Relaxed point defects in TiTaSi (Fddd)

Each is one defect in a periodic cell, named by the atoms that it adds and removes. Nearby atoms may have rearranged, and its site needn't be the most stable one. Unless it was free, the lattice is the bulk crystal's, which may come from another functional.

One interstitial Ni atom (NiSi24Ta24Ti24), relaxed in r2SCAN with the lattice free:
73
Lattice="-0.003 8.6463 0.0115 -0.0107 -4.3114 8.8207 15.0156 -17.2743 17.6091" pbc="T T T"
Ta 0.623 5.412 0.796
Ti 0.652 -0.391 2.188
Ti 0.63 2.544 2.208
Ta 0.642 5.364 3.565
Si 3.144 -3.258 4.371
Si 1.933 -1.094 4.367
Si 0.611 1.052 4.392
Ta 4.395 -1.095 5.215
Ta 1.879 3.227 5.219
Ti 4.393 -3.932 6.588
Ti 1.892 -2.547 6.594
Ti 1.942 0.367 6.577
Ti 4.396 1.772 6.607
Ta 4.371 -1.071 7.98
Ta 1.868 3.271 8.006
Si 4.381 -5.396 8.786
Si 0.625 -3.207 8.815
Si 5.622 -3.24 8.811
Si 1.861 -1.07 8.792
Si 6.859 -1.082 8.804
Si 3.121 1.093 8.812
Ta 5.625 -7.56 9.617
Ta 3.125 -3.229 9.626
Ta 8.115 -3.248 9.63
Ti 8.12 -9.032 11.005
Ti 3.145 -6.098 10.996
Ti 8.124 -6.091 11.004
Ti 5.628 -4.71 11.006
Ti 5.616 -1.768 11.011
Ti 3.126 -0.391 11.002
Ta 5.629 -7.561 12.381
Ta 3.127 -3.233 12.382
Ta 8.12 -3.23 12.381
Si 10.634 -11.876 13.197
Si 9.378 -9.715 13.202
Si 8.125 -7.555 13.198
Si 6.878 -5.396 13.22
Si 5.622 -3.236 13.205
Si 4.371 -1.076 13.227
Ta 6.873 -9.714 14.026
Ta 11.879 -9.717 14.042
Ta 9.374 -5.396 14.034
Ti 9.269 -11.141 15.384
Ti 9.379 -8.248 15.405
Ti 6.861 -6.868 15.416
Ti 11.859 -6.879 15.417
Ti 6.839 -3.934 15.432
Ti 11.439 -12.558 15.658
Ta 6.863 -9.719 16.797
Ta 11.874 -9.712 16.795
Ta 9.342 -5.425 16.828
Si 11.868 -14.051 17.639
Si 8.115 -11.883 17.632
Si 13.131 -11.869 17.613
Si 9.37 -9.717 17.614
Si 10.605 -7.566 17.639
Si 14.382 -9.677 17.654
Ta 13.134 -16.177 18.334
Ta 10.626 -11.881 18.465
Ti 10.615 -14.728 19.824
Ti 13.149 -13.348 19.804
Ti 13.13 -10.416 19.825
Ti 10.622 -9.018 19.85
Ta 13.135 -16.195 20.96
Ta 10.617 -11.862 21.223
Si 14.379 -14.06 22.028
Si 13.12 -11.905 21.994
Si 11.895 -9.687 22.053
Ta 14.513 -18.532 22.749
Ni 13.2 -16.627 23.299
Ti 14.396 -12.559 24.219
Ti 14.657 -15.359 24.396
Ta 14.377 -18.323 25.549
